Relaxed surfaces of MgAlGaO4 (Imma)

Miller indices refer to the conventional cell with roughly a = 5.7 Å, b = 5.8 Å, c = 8.2 Å. A slab's termination, or an adsorbate's site, needn't be the most stable one. Unless it was free, the lattice is the bulk crystal's, which may come from another functional.

A (001) slab (6 Al, 6 Ga, 6 Mg and 24 O atoms), relaxed in r2SCAN:
42
Lattice="5.7245 0 0 0 5.7839 0 0 0 26.5541" pbc="T T F"
O 0.066 0.07 6.99
O 2.796 0.07 6.99
Al 4.293 0.069 7.702
Ga 1.431 0.069 8.114
O 4.293 1.453 9.02
O 4.293 4.469 9.019
Mg 2.895 2.961 9.145
Mg 5.692 2.961 9.145
O 1.431 1.586 9.32
O 1.431 4.337 9.319
Ga 4.293 0.069 10.298
Al 1.431 1.53 11.197
O 0.1 2.961 11.218
O 2.762 2.961 11.218
Al 1.431 4.392 11.197
O 0.146 0.069 11.258
O 2.716 0.069 11.258
Ga 4.293 2.961 12.348
O 1.431 1.48 13.111
O 1.431 4.443 13.111
Mg 0 0.069 13.277
Mg 2.862 0.069 13.277
O 4.293 1.48 13.443
O 4.293 4.443 13.443
Ga 1.431 2.961 14.206
O 3.009 0.069 15.296
O 5.578 0.069 15.296
O 2.962 2.961 15.336
O 5.625 2.961 15.336
Al 4.293 1.53 15.357
Al 4.293 4.392 15.357
Ga 1.431 0.069 16.256
O 4.293 1.586 17.235
O 4.293 4.337 17.235
Mg 0.032 2.961 17.409
Mg 2.83 2.961 17.409
O 1.431 1.453 17.534
O 1.431 4.469 17.535
Ga 4.293 0.069 18.44
Al 1.431 0.069 18.852
O 2.929 0.07 19.564
O 5.658 0.07 19.564

A (001) slab (6 Al, 6 Ga, 6 Mg and 24 O atoms), relaxed in r2SCAN with the first 14 atoms held:
42
Lattice="5.7245 0 0 0 5.7839 0 0 0 25.4583" pbc="T T F"
O 2.983 0 11.249
O 5.604 0 11.249
Al 4.293 1.446 11.244
O 2.983 2.892 11.238
O 5.604 2.892 11.238
Al 4.293 4.338 11.244
Ga 1.431 0 12.345
O 4.293 1.488 13.126
O 4.293 4.296 13.126
Mg 0 2.892 13.283
Mg 2.862 2.892 13.283
O 1.431 1.488 13.439
O 1.431 4.296 13.439
Ga 4.293 0 14.22
O 0.347 0 7.127
O 2.515 0 7.127
O 0.18 2.892 7.154
O 2.683 2.892 7.154
Al 1.431 1.521 7.324
Al 1.431 4.262 7.324
Ga 4.293 2.892 8.149
O 1.431 1.404 9.149
O 1.431 4.38 9.149
Mg 2.876 0 9.175
Mg 5.711 0 9.175
O 4.293 1.418 9.33
O 4.293 4.366 9.33
Ga 1.431 2.892 10.195
O 0.127 0 15.316
O 2.735 0 15.316
Al 1.431 1.437 15.297
Al 1.431 4.347 15.297
O 0.148 2.892 15.364
O 2.714 2.892 15.364
Ga 4.293 2.892 16.483
Mg 2.963 0 17.342
Mg 5.623 0 17.342
O 1.431 1.32 17.252
O 1.431 4.464 17.252
O 4.293 1.414 17.539
O 4.293 4.37 17.539
Ga 1.431 2.892 18.148

A (110) slab (12 Al, 12 Ga, 12 Mg and 48 O atoms), relaxed in r2SCAN:
84
Lattice="8.1378 0 0 0 8.1561 0 0 0 26.526" pbc="T T F"
O 6.018 0.215 8.008
O 6.164 3.852 8.048
Ga 7.745 7.85 8.006
O 1.849 7.954 8.015
O 7.995 1.804 8.122
Mg 8.126 4 8.096
O 1.872 4.352 8.139
Mg 3.978 8.154 8.125
O 3.9 6.191 8.203
O 0.051 6.105 8.255
O 4.229 1.922 8.383
Al 6.016 2.091 8.364
Al 2.089 6.071 8.353
Ga 5.029 4.972 9.022
Ga 1.205 1.091 9.229
Mg 2.045 4.071 10.113
O 8.05 8.008 10.066
O 4.002 0.122 10.189
Al 4.066 2.042 10.19
O 6.02 1.992 10.229
O 4.055 3.925 10.227
O 8.134 4.159 10.158
Al 8.072 6.008 10.221
O 1.867 6.129 10.213
Mg 5.967 8.1 10.222
O 6.163 6.079 10.264
O 2.151 2.082 10.365
Ga 7.097 3.127 11.27
Ga 3.004 7.193 11.272
O 7.994 6.104 12.138
Mg 8.083 -0.001 12.204
O 3.949 2.029 12.183
O 2.027 3.927 12.205
Mg 4.041 4.071 12.225
Al 6.052 6.09 12.231
O 6.083 7.981 12.207
O 1.935 0.16 12.27
O 0.056 2.03 12.341
Al 2.008 2.051 12.283
O 6.044 4.223 12.306
O 4.114 6.109 12.336
Ga 5.033 0.931 13.273
Ga 0.965 5.01 13.253
O 8.092 0.145 14.22
O 1.885 2.031 14.19
Al 3.991 6.129 14.243
O 5.942 6.108 14.185
Al 8.084 2.012 14.295
O 8.053 3.903 14.319
Mg 6.054 4.077 14.322
O 4.064 4.238 14.256
O 2.049 6.107 14.343
O 3.971 8.005 14.321
Mg 1.958 8.149 14.301
O 6.143 2.026 14.388
Ga 2.994 3.115 15.254
Ga 7.04 7.205 15.257
O 3.848 6.16 16.161
Al 6.064 1.93 16.305
O 7.974 2.001 16.262
O 4.131 2.051 16.313
Mg 0.032 4.022 16.304
O 1.997 4.2 16.337
Al 1.933 6.12 16.336
O 8.116 6.07 16.297
O 1.943 8.003 16.299
O 6.002 0.081 16.368
Mg 3.954 8.149 16.413
O 6.087 3.93 16.46
Ga 4.793 5.169 17.297
Ga 0.97 0.894 17.504
O 1.769 6 18.143
Al 3.91 1.993 18.173
Al 8.12 6.169 18.162
O 5.948 2.027 18.271
O 2.099 2.113 18.323
O 4.126 0.274 18.387
Mg 2.02 4.076 18.401
O 6.141 5.882 18.404
Mg 6.01 8.078 18.43
Ga 6.391 3.772 18.52
O 4.15 3.876 18.511
O 8.118 4.293 18.518
O 7.973 7.93 18.478

A (121) slab (10 Al, 10 Ga, 10 Mg and 40 O atoms), relaxed in r2SCAN with the first 24 atoms held:
70
Lattice="5.7607 0 0 2.8701 9.578 0 0 0 26.5159" pbc="T T F"
Al 7.173 9.152 11.507
O 2.793 7.87 12.014
O 4.205 2.927 12.148
O 5.861 7.916 12.054
O 1.478 3.045 12.221
Ga 4.232 4.749 12.45
Al 2.851 1.755 12.731
Mg 5.731 1.755 12.731
Mg 7.166 6.544 12.731
Ga 4.339 8.339 13.012
O 4.224 0.466 13.241
O 1.497 0.584 13.314
O 2.71 5.172 13.408
O 5.779 5.219 13.448
Al 1.399 3.937 13.955
O 2.78 2.654 14.462
O 5.848 2.701 14.501
O 7.062 7.29 14.595
O 4.335 7.407 14.668
Ga 7.089 9.112 14.897
Mg 1.392 1.329 15.178
Mg 2.828 6.118 15.178
Al 5.708 6.118 15.178
Ga 4.327 3.124 15.459
O 2.65 8.358 6.903
O 1.331 3.713 7.156
O 4.4 3.779 7.485
Mg 4.078 7.376 7.683
Mg 2.843 2.588 7.793
Ga 7.099 5.343 7.87
Al 5.775 2.71 7.977
O 4.406 1.397 8.3
O 5.552 6.156 8.317
Ga 7.773 9.244 8.26
O 1.29 1.402 8.384
O 2.901 6.018 8.528
Al 4.251 4.75 9.017
O 4.164 8.201 9.541
O 2.942 3.54 9.618
O 5.709 3.6 9.635
O 7.262 8.266 9.776
Ga 1.413 0.463 9.993
Mg 5.705 7.031 10.234
Mg 4.284 2.202 10.29
Al 2.864 6.986 10.324
Ga 1.492 3.987 10.662
O 4.222 5.712 10.728
O 7.235 5.829 10.794
O 5.603 0.817 10.907
O 2.94 0.858 10.97
O 7.102 4.834 15.663
O 4.361 4.961 15.74
O 2.896 9.491 15.726
O 5.593 9.547 15.828
Al 4.217 8.397 16.453
O 5.612 7.038 16.889
O 4.289 2.205 17.034
O 2.961 7.013 17.003
O 1.316 2.099 17.174
Ga 1.475 3.919 17.449
Ga 7.167 7.739 17.546
Mg 2.86 0.873 17.668
Mg 4.289 5.698 17.678
O 4.194 9.258 18.042
Al 5.784 0.895 18.107
O 5.725 4.523 18.289
O 7.213 9.316 18.271
O 3.067 4.26 18.35
Al 4.538 3.231 18.539
O 5.224 1.941 19.402

A (011) slab (6 Al, 6 Ga, 6 Mg and 24 O atoms), relaxed in r2SCAN with the first 18 atoms held:
42
Lattice="5.7607 0 0 2.8572 5.0023 0 0 0 28.3712" pbc="T T F"
O 2.991 0.015 11.846
O 4.224 2.452 11.84
O 1.497 2.59 11.846
O 8.541 4.957 11.834
Ga 1.469 0.853 12.474
Mg 7.153 4.152 13.107
Ga 4.219 2.449 13.74
O 4.192 0.712 14.368
O 1.465 0.85 14.374
O 2.697 3.287 14.368
O 5.766 3.347 14.38
Al 7.147 2.476 15.45
Al 5.695 4.978 15.45
Mg 8.575 4.978 15.45
O 2.767 1.606 16.519
O 5.835 1.666 16.531
O 7.068 4.103 16.526
O 4.341 4.241 16.531
O 3.045 0.35 7.546
O 1.814 2.47 7.546
Ga 6.815 3.956 8.067
Mg 3.8 2.205 8.221
Ga 1.501 0.872 8.848
O 5.547 1.604 9.41
O 4.144 4.021 9.41
O 7.222 4.192 9.835
O 2.9 1.683 9.861
Mg 5.681 3.297 10.727
Al 4.294 0.821 10.768
Al 2.843 3.321 10.768
Ga 4.303 2.498 17.108
Mg 1.402 0.814 17.853
Ga 7.059 4.097 18.416
O 4.26 2.473 18.918
O 8.543 4.959 19.146
O 7.057 2.426 19.196
O 5.606 4.924 19.196
Al 5.695 1.646 20.168
Al 4.254 4.129 20.168
Mg 2.82 1.637 20.348
O 1.185 0.688 21.1
O 4.511 2.618 21.187
